Relaxed surfaces of Ti7Al13 (Pmmm)

Miller indices refer to the conventional cell with roughly a = 3.9 Å, b = 3.9 Å, c = 60.9 Å. A slab's termination, or an adsorbate's site, needn't be the most stable one. Unless it was free, the lattice is the bulk crystal's, which may come from another functional.

A (001) slab (39 Al and 21 Ti atoms, net moment 1.4 μB), relaxed in r2SCAN with the first 48 atoms held:
60
Lattice="3.9473 0 0 0 3.9479 0 0 0 73.4865" pbc="T T F"
Al 1.974 0 13.399
Al 0 1.974 13.4
Ti 0 0 15.281
Al 1.974 1.974 15.479
Al 0 1.974 17.352
Ti 1.974 0 17.549
Al 0 0 19.433
Al 1.974 1.974 19.431
Ti 1.974 0 21.315
Al 0 1.974 21.517
Al 0 0 23.386
Ti 1.974 1.974 23.586
Al 1.974 0 25.471
Al 0 1.974 25.471
Ti 1.974 1.974 27.354
Al 0 0 27.557
Al 1.974 0 29.427
Ti 0 1.974 29.628
Al 0 0 31.512
Al 1.974 1.974 31.512
Ti 0 1.974 33.398
Al 1.974 0 33.599
Al 1.974 1.974 35.472
Ti 0 0 35.665
Al 1.974 0 37.578
Al 0 1.974 37.577
Ti 0 0 39.462
Al 1.974 1.974 39.705
Ti 1.974 0 41.744
Ti 0 1.974 41.744
Al 1.974 1.974 43.783
Ti 0 0 44.026
Al 1.974 0 45.911
Al 0 1.974 45.911
Ti 0 0 47.823
Al 1.974 1.974 48.016
Al 1.974 0 49.889
Ti 0 1.974 50.09
Al 0 0 51.976
Al 1.974 1.974 51.976
Ti 0 1.974 53.86
Al 1.974 0 54.061
Al 0 0 55.931
Ti 1.974 1.974 56.134
Al 1.974 0 58.017
Al 0 1.974 58.017
Ti 1.974 1.974 59.902
Al 0 0 60.102
Al 1.974 1.974 7.32
Ti 0 0 7.585
Al 1.974 0 9.408
Al 0 1.974 9.405
Ti 0 0 11.426
Al 1.974 1.974 11.406
Al 0 1.974 61.98
Ti 1.974 0 62.169
Al 0 0 64.076
Al 1.974 1.974 64.076
Ti 1.974 0 65.905
Al 0 1.974 66.151

A (001) slab (39 Al and 21 Ti atoms, net moment 1.5 μB), relaxed in r2SCAN with the first 48 atoms held:
60
Lattice="3.9473 0 0 0 3.9479 0 0 0 73.4905" pbc="T T F"
Al 1.974 1.974 13.388
Ti 0 0 13.586
Al 1.974 0 15.468
Al 0 1.974 15.467
Ti 0 0 17.453
Al 1.974 1.974 17.453
Al 1.974 0 19.437
Al 0 1.974 19.438
Ti 0 0 21.319
Al 1.974 1.974 21.517
Al 0 1.974 23.39
Ti 1.974 0 23.587
Al 0 0 25.471
Al 1.974 1.974 25.47
Ti 1.974 0 27.353
Al 0 1.974 27.555
Al 0 0 29.424
Ti 1.974 1.974 29.624
Al 1.974 0 31.509
Al 0 1.974 31.51
Ti 1.974 1.974 33.392
Al 0 0 33.595
Al 1.974 0 35.465
Ti 0 1.974 35.666
Al 0 0 37.551
Al 1.974 1.974 37.55
Ti 0 1.974 39.436
Al 1.974 0 39.638
Al 1.974 1.974 41.511
Ti 0 0 41.703
Al 1.974 0 43.616
Al 0 1.974 43.615
Ti 0 0 45.5
Al 1.974 1.974 45.743
Ti 1.974 0 47.782
Ti 0 1.974 47.782
Al 1.974 1.974 49.821
Ti 0 0 50.064
Al 1.974 0 51.949
Al 0 1.974 51.949
Ti 0 0 53.861
Al 1.974 1.974 54.054
Al 1.974 0 55.927
Ti 0 1.974 56.129
Al 0 0 58.014
Al 1.974 1.974 58.014
Ti 0 1.974 59.899
Al 1.974 0 60.1
Al 0 1.974 7.335
Ti 1.974 0 7.594
Al 0 0 9.416
Al 1.974 1.974 9.416
Ti 1.974 0 11.323
Al 0 1.974 11.509
Al 0 0 61.977
Ti 1.974 1.974 62.165
Al 1.974 0 64.073
Al 0 1.974 64.074
Ti 1.974 1.974 65.901
Al 0 0 66.15
